Relaxed structures from a DFT study of Al on Ti's site in SrTiO3 (I4/mcm)

They can include metastable forms, forms that only their symmetry keeps from distorting, and reference structures, such as a clean host or a free molecule. Many lattices were held, and may come from another functional. Learned potentials proposed many of the starting structures, and made any amorphous part.

A supercell with the defect (1 Al, 78 O, 26 Sr and 25 Ti atoms, charge +1, net moment 2 μB), relaxed in HSE06:
130
Lattice="11.0356 -5.5178 0 8.2767 8.2767 3.913 -2.7588 2.759 11.7386" pbc="T T T"
O 8.333 -2.751 1.919
O 5.546 0.02 1.909
O 11.054 -0.006 1.915
O 2.821 2.767 1.913
Sr 11.018 -2.707 2.02
Sr 2.791 -0.002 1.999
Sr 8.257 0.031 2.01
Sr 5.508 2.783 1.997
O 1.404 1.361 3.781
O 9.704 -4.127 3.888
O 4.186 -1.374 3.882
O 6.945 -1.363 3.866
O 9.701 -1.363 3.899
O 12.459 -1.38 3.864
O 4.173 1.376 3.888
O 6.932 1.412 3.874
O 9.7 1.386 3.888
O 12.461 1.392 3.865
O 15.212 1.365 3.881
Ti 2.754 2.788 3.947
O 4.192 4.136 3.882
O 9.723 4.141 3.877
O 15.293 4.112 3.884
O 6.976 4.187 3.871
O 12.497 4.153 3.879
O 9.701 6.915 3.867
Ti 8.247 -2.752 3.969
Ti 5.495 0.007 3.968
Ti 11.002 0.012 3.967
Ti 8.252 2.778 3.961
Ti 13.758 2.771 3.959
Ti 5.507 5.568 3.967
Ti 10.993 5.554 3.963
O 6.946 7.017 3.959
O 8.303 -2.75 5.835
O 5.572 0 5.829
O 11.098 0.01 5.835
O 2.761 2.743 5.815
O 8.313 2.776 5.829
O 13.834 2.757 5.835
O 5.555 5.506 5.829
O 11.081 5.527 5.831
O 8.319 8.269 5.764
Sr 11.015 -2.734 5.911
Sr 2.766 0.009 5.905
Sr 8.262 0.005 5.902
Sr 13.781 0.013 5.899
Sr 5.505 2.77 5.894
Sr 11.022 2.772 5.902
Sr 16.514 2.78 5.916
Sr 8.277 5.502 5.896
Sr 13.769 5.528 5.916
O 6.957 6.929 7.706
O 6.962 -1.361 7.819
O 9.719 -1.395 7.779
O 1.405 1.398 7.798
O 4.167 1.369 7.772
O 6.928 1.399 7.789
O 9.688 1.362 7.786
O 12.45 1.389 7.819
O 15.219 1.381 7.788
O 4.197 4.136 7.78
O 9.711 4.131 7.787
O 12.465 4.142 7.796
O 1.439 4.152 7.804
O 6.958 4.154 7.801
O 15.215 4.15 7.792
O 9.7 6.893 7.793
Ti 8.244 -2.755 7.892
Ti 5.492 0.014 7.879
Ti 11.005 0.006 7.873
Ti 2.724 2.762 7.872
Ti 8.247 2.775 7.87
Ti 13.757 2.772 7.875
Ti 5.484 5.53 7.859
Ti 11.002 5.53 7.878
Ti 8.259 8.299 7.916
O 5.54 0.014 9.74
O 8.326 2.75 9.744
O 2.811 2.753 9.739
O 5.581 5.547 9.729
O 11.07 5.511 9.747
O 8.325 8.278 9.741
O 8.348 -2.774 9.765
Sr 2.739 0.01 9.806
Sr 8.276 0.028 9.757
O 11.035 -0.021 9.759
Sr -0.003 2.764 9.791
Sr 5.5 2.785 9.79
Sr 11.023 2.77 9.812
O 13.845 2.765 9.753
Sr 2.734 5.531 9.808
Sr 8.266 5.512 9.815
Sr 13.785 5.523 9.815
Sr 5.487 8.295 9.821
O 6.977 -1.441 11.683
O 7.009 1.268 11.69
O 1.442 1.373 11.696
O 4.206 1.402 11.719
O 9.736 1.407 11.717
O 12.487 1.353 11.71
Al -2.678 2.721 11.654
O 1.364 4.102 11.69
O 6.889 4.064 11.69
O 12.434 4.111 11.71
O 4.141 4.178 11.684
O 9.659 4.162 11.713
O 15.2 4.167 11.71
O 4.213 6.923 11.712
O 6.978 6.861 11.704
O 9.725 6.919 11.703
O 12.476 6.879 11.691
O 6.924 9.627 11.694
O 9.586 -1.368 11.781
Ti 10.971 0.004 11.794
Ti 5.463 0.064 11.792
Ti 2.705 2.793 11.782
Ti 8.258 2.776 11.785
Ti 13.755 2.76 11.783
Ti 5.482 5.531 11.782
Ti 11.008 5.539 11.784
Ti 8.245 8.278 11.803
O 5.567 5.514 13.65
Sr 11.027 2.776 13.731
O 13.857 2.787 13.669
Sr 8.265 5.529 13.736
O 11.088 5.527 13.654
Sr 13.769 5.515 13.688
Sr 5.505 8.284 13.72
O 8.321 8.276 13.656
